Relaxed structures: Im-3m Cs(110) on Pm-3m Sr3SnO(110)

4 cells of Cs(110) on 3 of Sr3SnO(110), with [1-10] along [1-11]; the film is strained by +2.0% and +2.0% in the plane and −1.1% along its normal. The learned potential PET-MAD placed the film on the substrate, for up to three pairs of terminations. DFT then relaxed up to 6 Å on each side of the interface, with the rest of the substrate held and the rest of the film rigid, and the same atoms of each slab alone.

The interface (Cs12O12Sn12Sr36), relaxed in r2SCAN+rVV10:
72
Lattice="5.1311 7.2564 0 -10.2621 7.2564 0 0 0 38.4" pbc="T T F"
Sr -2.568 2.227 6.591
Sr -7.699 9.483 6.591
Sr -2.568 9.483 6.591
Sr -5.133 7.122 7.932
Sr -0.002 7.122 7.932
Sr -5.133 14.379 7.932
O -7.7 7.488 8.009
O -2.569 7.488 8.009
O 2.562 7.488 8.009
Sn -0.001 3.518 8.128
Sn -5.132 10.774 8.128
Sn -0.001 10.774 8.128
Sr -2.565 5.327 9.608
Sr 2.566 5.327 9.608
Sr -2.565 12.583 9.608
Sr -7.697 8.934 10.005
Sr -2.566 8.934 10.005
Sr 2.565 8.934 10.005
Sn -5.132 7.2 11.644
Sn -0.001 7.2 11.644
Sn -5.132 14.456 11.644
O -2.568 3.62 11.659
Sr -5.132 3.669 11.663
Sr -0.001 3.669 11.663
O -7.699 10.877 11.659
Sr -5.132 10.926 11.663
O -2.568 10.877 11.659
Sr -2.566 1.814 13.459
Sr -7.697 5.442 13.459
Sr -2.566 5.442 13.459
Sr 2.566 5.442 13.459
Sr -7.697 9.07 13.459
Sr -2.566 9.07 13.459
O 2.558 7.243 15.249
Sn -5.124 10.824 15.248
Sr 0.004 0.023 15.283
Sn -0.01 3.558 15.258
O -7.686 7.247 15.254
O -2.57 7.244 15.259
Sr -5.126 7.311 15.263
Sr -0.01 7.277 15.271
Sn -0.001 10.798 15.263
Sr -2.618 5.285 16.91
Sr 2.542 5.306 16.894
Sr -2.492 12.553 16.906
Sr -7.699 8.921 17.331
Sr -2.541 8.917 17.333
Sr 2.539 8.928 17.316
Sr -5.111 10.802 18.739
Sr -0.013 3.5 18.836
O -2.582 3.775 18.808
O 2.573 3.783 18.783
O -2.566 11.058 18.816
Sn -5.147 14.391 18.823
Sn -5.126 7.145 18.863
Sn 0.008 7.096 18.866
Sr -0.013 10.687 19.012
Sr -2.566 5.63 20.354
Sr 2.602 5.599 20.356
Sr -7.727 5.705 20.356
Cs -4.901 9.211 22.528
Cs -0.098 1.52 22.762
Cs 0.039 7.566 23.139
Cs -5.149 4.912 24.15
Cs -2.283 3.778 27.577
Cs 2.848 5.592 27.577
Cs -7.414 7.406 27.577
Cs -2.283 9.22 27.577
Cs 0.283 1.962 31.877
Cs -4.848 5.591 31.877
Cs 0.284 7.405 31.877
Cs -4.848 11.033 31.877

The strained slab of Im-3m Cs(110) alone (Cs12), relaxed in r2SCAN+rVV10:
12
Lattice="5.1311 7.2564 0 -10.2621 7.2564 0 0 0 22.4" pbc="T T F"
Cs 0.323 1.986 6.891
Cs -4.796 5.619 6.894
Cs 0.3 7.465 6.872
Cs -4.819 11.065 6.866
Cs -2.28 3.829 11.233
Cs 2.851 5.643 11.233
Cs -7.411 7.457 11.233
Cs -2.28 9.271 11.233
Cs 0.287 2.013 15.534
Cs -4.844 5.642 15.534
Cs 0.287 7.456 15.534
Cs -4.844 11.084 15.534
